Relaxed surfaces of AgAlBe2Te4 (I-42m)

Miller indices refer to the conventional cell with roughly a = 6.0 Å, c = 11.8 Å. A slab's termination, or an adsorbate's site, needn't be the most stable one. Unless it was free, the lattice is the bulk crystal's, which may come from another functional.

A (102) slab (5 Ag, 5 Al, 10 Be and 20 Te atoms), relaxed in r2SCAN:
40
Lattice="5.9544 0 0 0 16.8828 0 0 0 23.1387" pbc="T T F"
Te 1.904 8.365 6.808
Te 1.519 16.537 7.142
Te 1.277 4.565 7.251
Ag 2.47 2.17 7.622
Te 1.35 12.63 7.551
Be 2.679 6.344 7.89
Be 2.621 14.644 8.077
Al 2.52 10.406 8.176
Ag 0.495 8.585 9.191
Al 0.1 0.065 9.275
Be 0.111 4.291 9.336
Te 4.595 2.26 9.359
Te 4.605 6.357 9.379
Te 4.589 14.706 9.392
Be 5.938 12.659 9.608
Te 4.527 10.628 9.775
Be 3.097 2.21 11.326
Te 1.642 4.222 11.385
Te 1.472 0.259 11.526
Al 3.154 6.383 11.569
Te 1.472 12.506 11.613
Ag 2.919 14.824 11.569
Te 1.642 8.544 11.754
Be 3.097 10.556 11.813
Te 4.527 2.137 13.364
Be 5.938 0.106 13.531
Te 4.589 14.942 13.747
Te 4.605 6.408 13.759
Be 0.111 8.475 13.802
Te 4.595 10.506 13.779
Ag 0.495 4.18 13.948
Al 0.1 12.7 13.863
Al 2.52 2.36 14.962
Be 2.621 15.004 15.062
Be 2.679 6.421 15.249
Ag 2.47 10.595 15.516
Te 1.35 0.135 15.588
Te 1.277 8.201 15.888
Te 1.519 13.111 15.997
Te 1.904 4.4 16.331

A (110) slab (3 Ag, 3 Al, 6 Be and 12 Te atoms), relaxed in r2SCAN with the first 8 atoms held:
24
Lattice="7.3164 0 0 -2.4706 6.8867 0 0 0 24.9961" pbc="T T F"
Ag 0 0 11.41
Te -0.103 2.733 11.41
Al 2.423 3.443 11.41
Te 2.239 6.061 11.41
Te 3.778 2.49 13.445
Be 3.658 0 13.516
Be -1.235 3.443 13.516
Te -1.116 5.933 13.586
Te -0.317 2.702 7.134
Te 2.195 6.272 7.134
Ag 2.135 3.646 7.691
Al 6.916 0.282 7.842
Te -1.095 5.919 9.197
Be -1.215 3.42 9.287
Be 1.217 6.875 9.287
Te 3.804 2.472 9.403
Te -0.083 2.64 15.552
Te 2.332 6.073 15.552
Al 7.308 0.006 15.657
Ag 2.667 3.271 15.904
Be 3.416 0.314 17.17
Be 5.704 3.566 17.17
Te -1.192 5.987 17.766
Te 3.902 2.403 18.198

A (101) slab (6 Ag, 6 Al, 12 Be and 24 Te atoms), relaxed in r2SCAN with the first 22 atoms held:
48
Lattice="7.3164 0 0 -2.4706 10.8782 0 0 0 30.3928" pbc="T T F"
Te 0.184 1.602 11.892
Te 2.607 7.041 11.892
Ag 4.893 1.079 12.531
Ag 0 6.518 12.531
Te 3.538 3.367 13.17
Te -1.355 8.806 13.17
Be 1.235 2.709 13.864
Be 3.658 8.148 13.864
Te 0.103 4.789 14.646
Te 2.526 10.228 14.646
Al 4.893 4.339 15.196
Al 0 9.778 15.196
Te 1.116 1.078 15.747
Te 3.538 6.517 15.747
Be 6.129 0.529 16.529
Be 1.235 5.968 16.529
Te 5.077 2.681 17.223
Te 0.184 8.12 17.223
Ag 2.471 2.159 17.862
Ag 4.893 7.598 17.862
Te 1.116 4.446 18.501
Te 3.538 9.885 18.501
Ag 7.079 0.204 7.808
Te 5.846 2.487 7.764
Te 1.135 7.432 7.829
Be -0.772 7.172 9.13
Be 3.951 1.928 9.16
Te 2.535 3.861 9.191
Te 5.004 9.045 9.379
Al 2.386 8.539 9.749
Al 0.06 3.207 9.798
Te 1.079 10.799 10.394
Te 5.938 5.325 10.488
Be 3.581 4.889 11.195
Be -1.235 10.355 11.238
Be 1.262 9.225 19.133
Be 6.174 3.756 19.217
Te 2.549 0.348 19.931
Te 4.887 5.818 19.983
Al 7.294 0.05 20.579
Al 2.375 5.223 20.656
Te 1.032 7.536 21.002
Be 3.683 2.035 21.209
Te 6.081 2.299 21.212
Be -1.361 7.469 21.296
Te 2.434 3.527 22.529
Ag 2.735 8.692 22.597
Te -2.058 9.308 22.652

A (001) slab (3 Ag, 3 Al, 6 Be and 12 Te atoms), relaxed in r2SCAN:
24
Lattice="5.9544 0 0 0 5.9544 0 0 0 32.3506" pbc="T T F"
Te 4.276 1.507 8.464
Te 1.678 4.448 8.464
Be 0 2.977 8.661
Ag 0 0 10.093
Al 2.977 2.977 10.214
Te 1.52 1.523 11.845
Te 4.434 4.432 11.845
Be 2.977 0 13.183
Be 0 2.977 13.183
Te 4.513 1.441 14.519
Te 1.442 4.513 14.519
Al 0 0 16.175
Ag 2.977 2.977 16.175
Te 1.442 1.441 17.832
Te 4.513 4.513 17.832
Be 2.977 0 19.167
Be 0 2.977 19.168
Te 4.434 1.523 20.506
Te 1.52 4.432 20.506
Al 2.977 2.977 22.136
Ag 0 0 22.257
Be 0 2.977 23.69
Te 1.678 1.507 23.887
Te 4.276 4.448 23.887
